Relaxed structures from a DFT study of interstitial C at the intrinsic stacking fault on (111) in Ir (Fm-3m)

They can include metastable forms and reference structures, such as a clean host or a free molecule. Learned potentials proposed many of the starting structures, and made any amorphous part.

A guest at one site (CIr132), relaxed in r2SCAN:
133
Lattice="8.1569 -4.7094 0 0 9.4187 0 0 0 24.4309" pbc="T T T"
Ir 4.079 -2.355 -0.001
Ir 6.799 -2.355 0
Ir 0 0 0.001
Ir 2.719 -0.001 0
Ir 1.359 2.355 0
Ir 4.078 2.354 -0.001
Ir 6.797 2.356 0
Ir 0 4.71 -0.001
Ir 5.439 4.709 0
Ir 1.36 7.065 0
Ir 5.439 -3.14 2.214
Ir 1.36 -0.785 2.213
Ir 4.079 -0.785 2.213
Ir 6.798 -0.784 2.213
Ir 0 1.571 2.213
Ir 2.719 1.569 2.214
Ir 5.438 1.57 2.213
Ir 1.36 3.925 2.213
Ir 4.079 3.924 2.213
Ir 6.797 3.924 2.213
Ir 0 6.28 2.214
Ir 2.72 6.279 2.213
Ir 6.797 -3.924 4.428
Ir 2.718 -1.569 4.428
Ir 5.438 -1.57 4.426
Ir 1.36 0.785 4.428
Ir 4.079 0.785 4.426
Ir 6.798 0.785 4.426
Ir 0 3.138 4.428
Ir 2.72 3.139 4.426
Ir 5.439 3.14 4.428
Ir 1.359 5.494 4.426
Ir 4.079 5.495 4.426
Ir 0 7.849 4.428
Ir 4.078 -2.354 6.644
Ir 6.798 -2.354 6.646
Ir 0 0 6.645
Ir 2.719 0 6.646
Ir 5.438 0 6.641
Ir 1.359 2.355 6.646
Ir 4.079 2.355 6.644
Ir 6.797 2.355 6.646
Ir 0 4.709 6.644
Ir 2.719 4.709 6.641
Ir 5.438 4.709 6.646
Ir 1.36 7.064 6.646
Ir 4.083 -0.783 8.85
Ir 6.794 -0.782 8.85
Ir 5.438 1.565 8.85
Ir 1.364 3.927 8.85
Ir 4.075 3.926 8.85
Ir 2.72 6.275 8.85
Ir 5.439 -3.14 8.856
Ir 1.361 -0.785 8.857
Ir 0 1.571 8.857
Ir 2.719 1.57 8.856
Ir 6.797 3.924 8.857
Ir 0 6.28 8.856
Ir 2.739 -1.581 11.041
Ir 5.418 3.128 11.041
Ir 0 3.163 11.041
Ir 6.796 -3.923 11.057
Ir 5.441 -1.567 11.071
Ir 1.362 0.786 11.057
Ir 4.08 0.782 11.071
Ir 6.794 0.786 11.071
Ir 2.717 3.142 11.071
Ir 1.363 5.495 11.071
Ir 4.078 5.491 11.071
Ir 0 7.847 11.057
Ir 5.413 -3.125 13.32
Ir 1.441 -0.831 13.272
Ir 4.081 -0.78 13.327
Ir 6.793 -0.785 13.327
Ir 2.745 1.585 13.32
Ir 5.441 1.566 13.327
Ir 0 1.663 13.272
Ir 1.365 3.924 13.327
Ir 4.077 3.929 13.327
Ir 6.717 3.878 13.272
Ir 0 6.25 13.32
Ir 2.717 6.275 13.327
C 0 0 14.451
Ir 6.722 -3.88 15.624
Ir 2.75 -1.587 15.569
Ir 5.442 -1.558 15.556
Ir 1.436 0.829 15.624
Ir 4.087 0.776 15.556
Ir 6.785 0.782 15.556
Ir 5.408 3.122 15.569
Ir 0 3.175 15.569
Ir 2.716 3.152 15.556
Ir 1.372 5.491 15.556
Ir 4.07 5.485 15.556
Ir 0 7.761 15.624
Ir 4.082 -2.356 17.782
Ir 6.8 -2.346 17.785
Ir 0 0 17.815
Ir 2.725 -0.006 17.785
Ir 5.438 0 17.781
Ir 1.357 2.363 17.785
Ir 4.076 2.353 17.782
Ir 6.789 2.353 17.785
Ir 0 4.713 17.782
Ir 2.719 4.709 17.781
Ir 5.432 4.703 17.785
Ir 1.368 7.062 17.785
Ir 5.436 -3.138 20.005
Ir 1.364 -0.787 20.005
Ir 4.08 -0.783 19.999
Ir 6.796 -0.785 19.999
Ir 0 1.575 20.005
Ir 2.721 1.571 20.005
Ir 5.439 1.568 19.999
Ir 1.362 3.924 19.999
Ir 4.078 3.927 19.999
Ir 6.794 3.922 20.005
Ir 0 6.277 20.005
Ir 2.718 6.277 19.999
Ir 6.798 -3.924 22.216
Ir 2.72 -1.57 22.215
Ir 5.44 -1.57 22.217
Ir 1.36 0.785 22.216
Ir 4.077 0.784 22.217
Ir 6.797 0.787 22.217
Ir 0 3.141 22.215
Ir 2.717 3.139 22.217
Ir 5.437 3.139 22.215
Ir 1.36 5.496 22.217
Ir 4.08 5.493 22.217
Ir 0 7.849 22.216
Ir 5.438 0 24.428
Ir 2.719 4.709 24.428

A guest at one site (CIr132), relaxed in r2SCAN:
133
Lattice="8.1569 -4.7094 0 0 9.4187 0 0 0 24.4309" pbc="T T T"
Ir 5.437 -3.139 2.208
Ir 1.359 -0.785 2.209
Ir 4.078 -0.783 2.208
Ir 6.796 -0.786 2.208
Ir 0 1.569 2.209
Ir 2.72 1.57 2.208
Ir 5.439 1.569 2.208
Ir 1.361 3.923 2.208
Ir 4.079 3.926 2.208
Ir 6.798 3.925 2.209
Ir 0 6.278 2.208
Ir 2.718 6.279 2.208
Ir 6.797 -3.925 4.423
Ir 2.718 -1.569 4.422
Ir 5.438 -1.569 4.419
Ir 1.359 0.785 4.423
Ir 4.079 0.784 4.419
Ir 6.797 0.785 4.419
Ir 0 3.138 4.422
Ir 2.719 3.14 4.419
Ir 5.439 3.14 4.422
Ir 1.36 5.494 4.419
Ir 4.078 5.494 4.419
Ir 0 7.849 4.423
Ir 4.072 -2.351 6.629
Ir 6.796 -2.354 6.641
Ir 0 0 6.64
Ir 2.72 0.001 6.641
Ir 5.438 0 6.638
Ir 1.361 2.356 6.641
Ir 4.085 2.358 6.629
Ir 6.797 2.353 6.641
Ir 0 4.702 6.629
Ir 2.719 4.709 6.638
Ir 5.436 4.71 6.641
Ir 1.36 7.062 6.641
Ir 5.423 -3.131 8.822
Ir 1.365 -0.788 8.839
Ir 0 1.576 8.839
Ir 2.734 1.578 8.822
Ir 6.792 3.921 8.839
Ir 0 6.262 8.822
Ir 4.079 -0.782 8.852
Ir 6.795 -0.786 8.852
Ir 5.44 1.568 8.852
Ir 1.362 3.923 8.852
Ir 4.078 3.927 8.852
Ir 2.717 6.277 8.852
Ir 6.719 -3.879 11.026
Ir 1.438 0.83 11.026
Ir 0 7.759 11.026
Ir 2.75 -1.588 11.072
Ir 5.443 -1.564 11.073
Ir 4.081 0.778 11.073
Ir 6.79 0.786 11.073
Ir 2.714 3.145 11.073
Ir 5.407 3.122 11.072
Ir 0 3.175 11.072
Ir 1.367 5.496 11.073
Ir 4.076 5.487 11.073
C 0 0 12.21
Ir 5.407 -3.122 13.349
Ir 4.081 -0.778 13.348
Ir 6.79 -0.786 13.348
Ir 2.75 1.587 13.349
Ir 5.443 1.564 13.348
Ir 1.367 3.923 13.348
Ir 4.076 3.931 13.348
Ir 0 6.244 13.349
Ir 2.714 6.273 13.348
Ir 1.438 -0.83 13.395
Ir 0 1.66 13.395
Ir 6.719 3.879 13.395
Ir 6.792 -3.921 15.582
Ir 2.734 -1.578 15.599
Ir 5.44 -1.568 15.568
Ir 1.365 0.788 15.582
Ir 4.079 0.782 15.568
Ir 6.795 0.786 15.568
Ir 2.717 3.141 15.568
Ir 5.423 3.131 15.599
Ir 0 3.157 15.599
Ir 1.362 5.495 15.568
Ir 4.078 5.492 15.568
Ir 0 7.843 15.582
Ir 4.085 -2.358 17.792
Ir 6.797 -2.353 17.78
Ir 0 0 17.78
Ir 2.72 -0.001 17.78
Ir 5.438 0 17.783
Ir 1.36 2.356 17.78
Ir 4.072 2.351 17.792
Ir 6.796 2.354 17.78
Ir 0 4.716 17.792
Ir 2.719 4.709 17.783
Ir 5.436 4.708 17.78
Ir 1.361 7.063 17.78
Ir 5.439 -3.14 19.999
Ir 1.359 -0.785 19.998
Ir 4.079 -0.785 20.002
Ir 6.797 -0.785 20.002
Ir 0 1.57 19.998
Ir 2.718 1.569 19.999
Ir 5.438 1.569 20.002
Ir 1.36 3.925 20.002
Ir 4.078 3.925 20.002
Ir 6.797 3.924 19.998
Ir 0 6.28 19.999
Ir 2.719 6.278 20.002
Ir 6.798 -3.925 22.212
Ir 2.72 -1.57 22.213
Ir 5.439 -1.569 22.213
Ir 1.359 0.785 22.212
Ir 4.078 0.783 22.213
Ir 6.796 0.786 22.213
Ir 0 3.14 22.213
Ir 2.718 3.14 22.213
Ir 5.437 3.139 22.213
Ir 1.361 5.495 22.213
Ir 4.079 5.493 22.213
Ir 0 7.849 22.212
Ir 4.078 -2.355 24.426
Ir 6.798 -2.355 24.426
Ir 0 0 24.426
Ir 2.719 0 24.426
Ir 5.438 0 24.426
Ir 1.359 2.354 24.426
Ir 4.078 2.355 24.426
Ir 6.798 2.355 24.426
Ir 0 4.709 24.426
Ir 2.719 4.709 24.426
Ir 5.438 4.709 24.426
Ir 1.359 7.064 24.426

A guest at one site (CIr132), relaxed in r2SCAN:
133
Lattice="8.1569 -4.7094 0 0 9.4187 0 0 0 24.4309" pbc="T T T"
Ir 4.078 -2.355 0.001
Ir 6.798 -2.355 0.002
Ir 0.001 0 0.001
Ir 2.719 0 0.001
Ir 5.438 0 0.001
Ir 1.36 2.354 0.001
Ir 4.079 2.355 0.002
Ir 6.798 2.355 0.001
Ir 0 4.709 0.001
Ir 2.719 4.709 0.001
Ir 5.438 4.71 0.001
Ir 1.36 7.064 0.002
Ir 5.437 -3.139 2.212
Ir 1.36 -0.786 2.213
Ir 4.077 -0.784 2.211
Ir 6.797 -0.784 2.212
Ir -0.001 1.57 2.213
Ir 2.72 1.57 2.213
Ir 5.439 1.57 2.212
Ir 1.36 3.923 2.211
Ir 4.08 3.925 2.212
Ir 6.799 3.925 2.211
Ir 0 6.278 2.212
Ir 2.719 6.278 2.212
Ir 6.796 -3.924 4.424
Ir 5.433 -1.566 4.418
Ir 8.156 -1.568 4.424
Ir 1.36 0.785 4.423
Ir 4.081 0.786 4.424
Ir 6.798 0.785 4.427
Ir 2.721 3.141 4.424
Ir 5.444 3.143 4.418
Ir 1.36 5.488 4.418
Ir 4.079 5.494 4.427
Ir 0 7.847 4.424
Ir 2.72 7.847 4.424
Ir 4.08 -2.355 6.646
Ir 6.783 -2.346 6.621
Ir 2.722 -0.002 6.637
Ir 5.439 -0.001 6.646
Ir 1.36 2.358 6.637
Ir 4.093 2.363 6.621
Ir 6.796 2.355 6.646
Ir 0.001 4.711 6.646
Ir 2.719 4.711 6.646
Ir 5.437 4.708 6.646
Ir 8.154 4.708 6.637
Ir 1.36 7.047 6.621
Ir 8.109 -3.112 8.797
Ir 2.767 1.598 8.797
Ir 1.36 8.578 8.797
Ir 4.074 -0.782 8.863
Ir 6.797 -0.78 8.857
Ir 5.442 1.568 8.857
Ir 8.153 1.567 8.857
Ir 1.36 3.919 8.863
Ir 4.079 3.929 8.857
Ir 6.803 3.927 8.863
Ir 2.723 6.277 8.857
Ir 5.434 6.277 8.857
Ir 1.36 0.785 10.778
Ir 6.799 -3.924 11.08
Ir 2.718 -1.569 11.08
Ir 5.437 -1.569 11.084
Ir 4.077 0.785 11.08
Ir 6.798 0.785 11.076
Ir 0.001 3.138 11.08
Ir 2.719 3.138 11.08
Ir 5.439 3.14 11.084
Ir 1.36 5.493 11.084
Ir 4.079 5.494 11.076
Ir 0.002 7.85 11.08
C 1.36 0.785 12.655
Ir 4.084 -0.788 13.343
Ir 6.784 -0.753 13.341
Ir 8.137 1.542 13.341
Ir 5.472 1.566 13.341
Ir 1.36 3.931 13.343
Ir 6.792 3.921 13.343
Ir 4.092 3.956 13.341
Ir 2.74 6.252 13.341
Ir 5.404 6.275 13.341
Ir 8.01 -3.055 13.462
Ir 2.866 1.655 13.462
Ir 1.36 8.464 13.462
Ir 2.737 -1.576 15.6
Ir 5.438 -1.57 15.576
Ir 1.36 0.785 15.621
Ir 4.093 0.773 15.6
Ir 6.798 0.785 15.585
Ir 5.438 3.14 15.576
Ir 8.139 3.133 15.6
Ir 0.004 3.159 15.6
Ir 2.716 3.159 15.6
Ir 1.36 5.495 15.576
Ir 4.079 5.494 15.585
Ir 6.783 5.482 15.6
Ir 6.795 -2.353 17.794
Ir 2.725 -0.003 17.793
Ir 5.444 -0.002 17.798
Ir 8.156 0.006 17.798
Ir 1.36 2.361 17.793
Ir 4.081 2.356 17.794
Ir 6.793 2.35 17.798
Ir 2.721 4.716 17.798
Ir 5.432 4.707 17.798
Ir 8.152 4.706 17.793
Ir 1.36 7.061 17.794
Ir 4.084 7.06 17.798
Ir 5.44 -3.142 20.014
Ir 1.36 -0.785 20.007
Ir 4.079 -0.785 20.01
Ir 6.8 -0.786 20.014
Ir 0 1.57 20.007
Ir 2.72 1.57 20.007
Ir 5.436 1.568 20.014
Ir 1.36 3.924 20.01
Ir 4.076 3.924 20.014
Ir 6.798 3.925 20.01
Ir -0.001 6.282 20.014
Ir 2.72 6.282 20.014
Ir 6.798 -3.925 22.221
Ir 2.72 -1.569 22.221
Ir 5.439 -1.571 22.222
Ir 1.36 0.785 22.219
Ir 4.078 0.784 22.221
Ir 6.798 0.785 22.223
Ir 0.001 3.14 22.221
Ir 2.718 3.14 22.221
Ir 5.437 3.139 22.222
Ir 1.36 5.496 22.222
Ir 4.079 5.494 22.223
Ir 0 7.85 22.221

A guest at one site (CIr132), relaxed in r2SCAN:
133
Lattice="8.1569 -4.7094 0 0 9.4187 0 0 0 24.4309" pbc="T T T"
Ir 4.079 -2.353 0.004
Ir 6.799 -2.355 0.004
Ir 2.719 0.001 0.003
Ir 5.44 -0.001 0.001
Ir 1.36 2.354 0.003
Ir 4.078 2.354 0.003
Ir 6.796 2.354 0.004
Ir 0.002 4.709 0.004
Ir 2.719 4.711 0.001
Ir 5.437 4.709 0.004
Ir 8.156 4.709 0.001
Ir 1.36 7.066 0.004
Ir 5.438 -3.139 2.217
Ir 1.359 -0.784 2.218
Ir 4.079 -0.784 2.218
Ir 6.799 -0.785 2.219
Ir 0.001 1.569 2.218
Ir 2.719 1.57 2.219
Ir 5.438 1.569 2.218
Ir 1.361 3.925 2.218
Ir 4.078 3.925 2.218
Ir 6.797 3.924 2.219
Ir 0 6.279 2.217
Ir 2.719 6.281 2.219
Ir 6.798 -3.925 4.433
Ir 2.719 -1.569 4.434
Ir 5.439 -1.569 4.433
Ir 1.36 0.785 4.433
Ir 4.079 0.785 4.433
Ir 6.798 0.785 4.433
Ir 0.001 3.14 4.434
Ir 2.719 3.14 4.433
Ir 5.438 3.14 4.434
Ir 1.36 5.495 4.433
Ir 4.078 5.495 4.433
Ir 0 7.849 4.433
Ir 4.079 -2.355 6.652
Ir 6.798 -2.354 6.652
Ir 0 0 6.652
Ir 2.719 -0.001 6.652
Ir 5.439 0 6.652
Ir 1.359 2.355 6.652
Ir 4.08 2.355 6.652
Ir 6.798 2.355 6.652
Ir 0 4.71 6.652
Ir 2.719 4.71 6.652
Ir 5.439 4.71 6.652
Ir 1.36 7.064 6.652
Ir 5.438 -3.139 8.863
Ir 1.36 -0.785 8.861
Ir 4.079 -0.785 8.861
Ir 6.797 -0.784 8.865
Ir 0 1.57 8.861
Ir 2.719 1.57 8.861
Ir 5.439 1.57 8.861
Ir 1.36 3.925 8.861
Ir 4.079 3.925 8.861
Ir 6.799 3.925 8.865
Ir 0 6.279 8.863
Ir 2.719 6.278 8.865
Ir 6.797 -3.923 11.074
Ir 5.438 -1.571 11.074
Ir 8.155 -1.568 11.073
Ir 1.359 0.784 11.068
Ir 4.08 0.784 11.068
Ir 6.799 0.786 11.074
Ir 2.719 3.141 11.068
Ir 5.441 3.141 11.073
Ir 1.358 5.495 11.074
Ir 4.08 5.495 11.074
Ir 0.001 7.848 11.074
Ir 2.719 7.846 11.073
Ir 5.438 -3.139 13.318
Ir 8.152 -3.136 13.308
Ir 4.078 -0.791 13.308
Ir 6.797 -0.784 13.321
Ir 2.719 1.57 13.277
Ir 5.444 1.574 13.308
Ir 1.354 3.928 13.308
Ir 4.085 3.928 13.308
Ir 6.799 3.925 13.321
Ir 0 6.279 13.318
Ir 2.719 6.278 13.321
Ir 1.36 8.627 13.308
Ir 6.789 -3.916 15.543
Ir 5.436 -1.582 15.543
Ir 8.129 -1.553 15.528
Ir 1.283 0.74 15.476
Ir 4.156 0.74 15.476
Ir 6.807 0.793 15.543
Ir 2.719 3.229 15.476
Ir 5.467 3.156 15.528
Ir 1.348 5.498 15.543
Ir 4.091 5.498 15.543
Ir 0.003 7.837 15.543
Ir 2.719 7.816 15.528
C 2.719 1.57 16.645
Ir 4.089 -2.358 17.765
Ir 6.79 -2.362 17.765
Ir 2.719 -0.086 17.829
Ir 5.467 -0.016 17.778
Ir 6.806 2.348 17.765
Ir 1.285 2.398 17.829
Ir 4.153 2.398 17.829
Ir 0.002 4.72 17.765
Ir 2.719 4.743 17.778
Ir 5.436 4.72 17.765
Ir 8.129 4.693 17.778
Ir 1.35 7.061 17.765
Ir 5.438 -3.139 20
Ir 8.152 -3.144 20.004
Ir 4.085 -0.788 20.004
Ir 6.798 -0.785 20
Ir 2.719 1.57 20.039
Ir 5.444 1.566 20.004
Ir 1.361 3.931 20.004
Ir 4.078 3.931 20.004
Ir 6.798 3.925 20
Ir 0 6.279 20
Ir 2.719 6.279 20
Ir 1.354 8.631 20.004
Ir 6.797 -3.923 22.216
Ir 5.437 -1.572 22.216
Ir 8.155 -1.568 22.22
Ir 1.356 0.783 22.221
Ir 4.083 0.783 22.221
Ir 6.799 0.787 22.216
Ir 2.719 3.144 22.221
Ir 5.441 3.141 22.22
Ir 1.358 5.495 22.216
Ir 4.081 5.495 22.216
Ir 0.001 7.847 22.216
Ir 2.719 7.846 22.22

A guest at one site (CIr132), relaxed in r2SCAN:
133
Lattice="8.1569 -4.7094 0 0 9.4187 0 0 0 24.4309" pbc="T T T"
C 1.359 0.785 1.112
Ir 4.106 -0.801 2.237
Ir 6.799 -0.774 2.225
Ir 5.446 1.563 2.225
Ir 8.146 1.566 2.225
Ir 4.076 3.936 2.225
Ir 6.769 3.908 2.237
Ir 1.359 3.957 2.237
Ir 2.729 6.275 2.225
Ir 5.429 6.272 2.225
Ir 8.083 -3.097 2.291
Ir 2.793 1.612 2.291
Ir 1.359 8.549 2.291
Ir 2.726 -1.572 4.462
Ir 5.439 -1.57 4.456
Ir 1.359 0.785 4.496
Ir 4.084 0.78 4.462
Ir 6.797 0.785 4.456
Ir 0.001 3.147 4.462
Ir 2.717 3.147 4.462
Ir 5.437 3.139 4.456
Ir 8.149 3.137 4.462
Ir 1.359 5.496 4.456
Ir 4.078 5.494 4.456
Ir 6.791 5.489 4.462
Ir 6.795 -2.354 6.682
Ir 2.723 -0.002 6.682
Ir 5.439 0.001 6.676
Ir 8.155 0 6.676
Ir 1.359 2.359 6.682
Ir 4.08 2.356 6.682
Ir 6.798 2.353 6.676
Ir 2.721 4.71 6.676
Ir 5.436 4.711 6.676
Ir 8.153 4.707 6.682
Ir 1.359 7.062 6.682
Ir 4.078 7.062 6.676
Ir 5.439 -3.14 8.891
Ir 1.359 -0.785 8.89
Ir 4.079 -0.785 8.889
Ir 6.799 -0.785 8.891
Ir 0 1.57 8.89
Ir 2.719 1.57 8.89
Ir 5.437 1.569 8.891
Ir 1.359 3.926 8.889
Ir 4.077 3.924 8.891
Ir 6.796 3.924 8.889
Ir 0 6.281 8.891
Ir 2.719 6.281 8.891
Ir 2.72 -1.569 11.099
Ir 5.439 -1.57 11.099
Ir 1.359 0.785 11.099
Ir 4.078 0.784 11.099
Ir 6.797 0.785 11.097
Ir 0.001 3.14 11.099
Ir 2.718 3.14 11.099
Ir 5.437 3.139 11.099
Ir 8.156 3.14 11.099
Ir 1.359 5.495 11.099
Ir 4.078 5.494 11.097
Ir 6.798 5.493 11.099
Ir 5.437 -3.14 13.339
Ir 1.359 -0.785 13.339
Ir 4.078 -0.785 13.338
Ir 6.797 -0.784 13.339
Ir 0 1.57 13.339
Ir 2.719 1.57 13.339
Ir 5.438 1.569 13.339
Ir 1.359 3.924 13.338
Ir 4.078 3.925 13.339
Ir 6.797 3.925 13.338
Ir -0.001 6.279 13.339
Ir 2.719 6.279 13.339
Ir 6.798 -3.924 15.546
Ir 2.718 -1.57 15.546
Ir 5.437 -1.569 15.546
Ir 1.359 0.785 15.546
Ir 4.078 0.786 15.546
Ir 6.797 0.785 15.549
Ir -0.001 3.139 15.546
Ir 2.719 3.139 15.546
Ir 5.439 3.14 15.546
Ir 1.359 5.493 15.546
Ir 4.078 5.494 15.549
Ir 0.001 7.849 15.546
Ir 4.077 -2.354 17.757
Ir 6.796 -2.354 17.759
Ir 0 0 17.757
Ir 2.718 0 17.757
Ir 5.436 0.001 17.757
Ir 1.359 2.354 17.757
Ir 4.079 2.355 17.759
Ir 6.799 2.356 17.757
Ir 0 4.708 17.757
Ir 2.719 4.708 17.757
Ir 5.439 4.71 17.757
Ir 1.359 7.063 17.759
Ir 8.152 -3.137 19.974
Ir 4.08 -0.786 19.975
Ir 6.798 -0.783 19.98
Ir 2.723 1.572 19.974
Ir 5.439 1.568 19.98
Ir 8.155 1.57 19.98
Ir 1.359 3.927 19.975
Ir 4.078 3.926 19.98
Ir 6.795 3.923 19.975
Ir 2.721 6.279 19.98
Ir 5.437 6.278 19.98
Ir 1.359 8.629 19.974
Ir 6.792 -3.919 22.19
Ir 5.436 -1.569 22.196
Ir 8.15 -1.568 22.19
Ir 1.359 0.785 22.156
Ir 4.084 0.79 22.19
Ir 6.797 0.785 22.195
Ir 2.726 3.142 22.19
Ir 5.439 3.141 22.196
Ir 1.359 5.493 22.196
Ir 4.078 5.494 22.195
Ir 0.002 7.842 22.19
Ir 2.717 7.842 22.19
Ir 6.769 -2.338 24.415
Ir 2.793 -0.043 24.363
Ir 5.446 0.008 24.427
Ir 8.146 0.003 24.427
Ir 6.8 2.344 24.427
Ir 1.359 2.44 24.363
Ir 4.107 2.371 24.415
Ir 2.73 4.713 24.427
Ir 5.43 4.717 24.427
Ir 8.083 4.667 24.363
Ir 1.359 7.031 24.415
Ir 4.075 7.053 24.427

A guest at one site (CIr132), relaxed in r2SCAN:
133
Lattice="8.1569 -4.7094 0 0 9.4187 0 0 0 24.4309" pbc="T T T"
Ir 6.801 -2.358 0.009
Ir 4.08 -2.35 0.009
Ir 2.719 -0.003 0.021
Ir 5.461 -0.013 0.05
Ir 1.357 2.357 0.021
Ir 4.082 2.357 0.021
Ir 6.794 2.351 0.009
Ir 0.005 4.708 0.009
Ir 2.719 4.736 0.05
Ir 5.433 4.708 0.009
Ir 8.135 4.697 0.05
Ir 1.358 7.069 0.009
Ir 5.438 -3.139 2.227
Ir 8.154 -3.141 2.233
Ir 4.082 -0.786 2.233
Ir 6.808 -0.791 2.242
Ir 2.719 1.57 2.226
Ir 5.441 1.568 2.233
Ir 1.36 3.928 2.233
Ir 4.079 3.928 2.233
Ir 6.787 3.919 2.242
Ir 0 6.279 2.227
Ir 2.719 6.291 2.242
Ir 1.357 8.632 2.233
Ir 6.798 -3.924 4.445
Ir 5.438 -1.57 4.445
Ir 1.361 0.786 4.446
Ir 4.078 0.786 4.446
Ir 6.798 0.786 4.445
Ir 2.719 3.139 4.446
Ir 1.359 5.494 4.445
Ir 4.079 5.494 4.445
Ir 0.001 7.849 4.445
Ir 2.719 -1.564 4.451
Ir 0.005 3.137 4.451
Ir 5.433 3.137 4.451
Ir 4.079 -2.353 6.664
Ir 6.798 -2.355 6.664
Ir 0 0 6.663
Ir 2.719 0.001 6.665
Ir 5.439 0 6.663
Ir 1.361 2.354 6.665
Ir 4.078 2.354 6.665
Ir 6.797 2.354 6.664
Ir 0.001 4.71 6.664
Ir 2.719 4.71 6.663
Ir 5.437 4.71 6.664
Ir 1.359 7.065 6.664
Ir 5.438 -3.139 8.872
Ir 1.36 -0.784 8.873
Ir 4.079 -0.784 8.873
Ir 6.797 -0.784 8.873
Ir 0.001 1.57 8.873
Ir 2.719 1.57 8.877
Ir 5.438 1.57 8.873
Ir 1.36 3.925 8.873
Ir 4.078 3.925 8.873
Ir 6.798 3.925 8.873
Ir 0 6.279 8.872
Ir 2.719 6.279 8.873
Ir 6.798 -3.922 11.079
Ir 2.719 -1.57 11.077
Ir 5.436 -1.57 11.079
Ir 1.359 0.785 11.082
Ir 4.079 0.785 11.082
Ir 6.797 0.787 11.079
Ir 0 3.14 11.077
Ir 2.719 3.141 11.082
Ir 5.439 3.14 11.077
Ir 1.358 5.493 11.079
Ir 4.08 5.493 11.079
Ir 0.002 7.848 11.079
Ir 5.438 -3.139 13.321
Ir 8.155 -3.137 13.319
Ir 4.077 -0.788 13.319
Ir 6.792 -0.781 13.31
Ir 2.719 1.57 13.32
Ir 5.441 1.573 13.319
Ir 1.356 3.925 13.319
Ir 4.082 3.925 13.319
Ir 6.803 3.928 13.31
Ir 0 6.279 13.321
Ir 2.719 6.273 13.31
Ir 1.361 8.631 13.319
Ir 5.44 -1.569 15.53
Ir 8.148 -1.564 15.513
Ir 1.357 0.784 15.521
Ir 4.081 0.784 15.521
Ir 6.798 0.783 15.53
Ir 2.719 3.143 15.521
Ir 5.447 3.145 15.513
Ir 8.155 3.14 15.53
Ir 1.361 5.496 15.53
Ir 4.077 5.496 15.53
Ir 6.797 5.492 15.53
Ir 2.719 7.839 15.513
Ir 4.082 -2.357 17.743
Ir 6.794 -2.356 17.743
Ir 0 0 17.747
Ir 2.719 -0.039 17.7
Ir 5.439 0 17.747
Ir 1.326 2.375 17.7
Ir 4.113 2.375 17.7
Ir 6.802 2.353 17.743
Ir 0 4.714 17.743
Ir 2.719 4.71 17.747
Ir 5.438 4.714 17.743
Ir 1.356 7.062 17.743
Ir 2.719 1.57 19.722
Ir 5.438 -3.139 19.981
Ir 8.148 -3.139 19.968
Ir 4.083 -0.793 19.968
Ir 6.801 -0.787 19.976
Ir 5.447 1.57 19.968
Ir 1.355 3.933 19.968
Ir 4.083 3.933 19.968
Ir 6.794 3.923 19.976
Ir 0 6.279 19.981
Ir 2.719 6.283 19.976
Ir 1.355 8.626 19.968
C 2.719 1.57 21.613
Ir 5.46 -1.6 22.206
Ir 8.151 -1.566 22.206
Ir 6.835 0.782 22.206
Ir 5.444 3.143 22.206
Ir 8.135 3.109 22.206
Ir 1.344 5.529 22.206
Ir 4.094 5.529 22.206
Ir 6.76 5.491 22.206
Ir 2.719 7.842 22.206
Ir 1.179 0.681 22.289
Ir 4.259 0.681 22.289
Ir 2.719 3.348 22.289
